Relaxed structures from a DFT study of rutile TiO2 with 1 Zr for Ti in 8 formula units; (101) film clamped to the lattice of RuO2

They can include metastable forms, forms that only their symmetry keeps from distorting, and reference structures, such as a clean host or a free molecule. Many lattices were held, and may come from another functional. Learned potentials proposed many of the starting structures, and made any amorphous part.

A crystal, started in the rutile structure (Ti7ZrO16), relaxed in PBEsol while clamped as a (101) film:
{"group": "P-1", "cell": {"a": 6.394, "b": 6.475, "c": 7.453, "alpha": 64.46, "beta": 64.88, "gamma": 87.91}, "sites": [["O", "2i", 0.0102, 0.8066, 0.9976], ["O", "2i", 0.0726, 0.3647, 0.2477], ["O", "2i", 0.1652, 0.8762, 0.2673], ["O", "2i", 0.238, 0.4481, 0.5003], ["O", "2i", 0.2617, 0.0581, 0.4964], ["O", "2i", 0.3176, 0.6104, 0.7568], ["O", "2i", 0.4354, 0.1476, 0.7271], ["O", "2i", 0.4852, 0.6864, 0.0018], ["Ti", "1c", 0, 0.5, 0], ["Ti", "2i", 0.1251, 0.1431, 0.7472], ["Ti", "2i", 0.2462, 0.7639, 0.5096], ["Ti", "2i", 0.3728, 0.3853, 0.2523], ["Zr", "1d", 0.5, 0, 0]]}

A crystal, started in the rutile structure (Ti7ZrO16), relaxed in r2SCAN+rVV10 while clamped as a (101) film:
{"group": "P-1", "cell": {"a": 6.397, "b": 6.466, "c": 7.474, "alpha": 64.52, "beta": 64.87, "gamma": 87.96}, "sites": [["O", "2i", 0.0101, 0.8063, 0.9983], ["O", "2i", 0.0726, 0.3647, 0.2475], ["O", "2i", 0.1649, 0.8765, 0.2675], ["O", "2i", 0.2383, 0.448, 0.4999], ["O", "2i", 0.2619, 0.0572, 0.4964], ["O", "2i", 0.3178, 0.6107, 0.7564], ["O", "2i", 0.435, 0.1477, 0.7275], ["O", "2i", 0.485, 0.686, 0.002], ["Ti", "1c", 0, 0.5, 0], ["Ti", "2i", 0.1255, 0.1402, 0.7468], ["Ti", "2i", 0.2462, 0.76, 0.5095], ["Ti", "2i", 0.3729, 0.3826, 0.2524], ["Zr", "1d", 0.5, 0, 0]]}

A crystal, started in the rutile structure (Ti7ZrO16), relaxed in LDA while clamped as a (101) film:
{"group": "P-1", "cell": {"a": 6.357, "b": 6.411, "c": 7.4, "alpha": 64.51, "beta": 64.75, "gamma": 87.89}, "sites": [["O", "2i", 0.0125, 0.8068, 0.9968], ["O", "2i", 0.073, 0.3635, 0.2475], ["O", "2i", 0.1645, 0.8775, 0.2678], ["O", "2i", 0.2365, 0.448, 0.5006], ["O", "2i", 0.2633, 0.0567, 0.4965], ["O", "2i", 0.3179, 0.6082, 0.7571], ["O", "2i", 0.4351, 0.1503, 0.7268], ["O", "2i", 0.4829, 0.6862, 0.0018], ["Ti", "1c", 0, 0.5, 0], ["Ti", "2i", 0.1254, 0.1362, 0.7475], ["Ti", "2i", 0.2458, 0.7558, 0.51], ["Ti", "2i", 0.3728, 0.3805, 0.253], ["Zr", "1d", 0.5, 0, 0]]}

A crystal, started in the rutile structure (16 O, 7 Ti and 1 Zr atoms), relaxed in LDA while clamped as a (101) film:
24
Lattice="4.5738 4.4126 -0.1062 4.6134 -4.4479 -0.1057 -4.9207 0.0137 -5.8362" pbc="T T T"
Ti 4.278 -0.026 -6.028
Ti -0.299 -0.12 -5.921
O -1.734 -1.336 -5.835
O 1.119 1.189 -5.797
Ti 2.138 -2.305 -4.567
O 0.626 -0.997 -4.476
O 3.508 0.862 -4.536
O 0.596 3.455 -4.491
O -1.077 0.86 -4.412
Ti 2.019 2.209 -4.449
O 1.272 -3.23 -3.144
O 3.005 -1.344 -3.141
Ti 4.375 -0.041 -3.087
Ti -0.099 -0.074 -2.987
O 1.313 1.235 -2.956
O 2.994 3.082 -3.028
O 3.766 -3.592 -1.559
O 5.401 -0.962 -1.623
Zr 2.17 -2.364 -1.535
O 0.736 -0.949 -1.511
O 3.706 0.863 -1.548
Ti 2.232 2.177 -1.536
O 7.763 -1.362 -0.216
O 1.471 1.237 -0.048
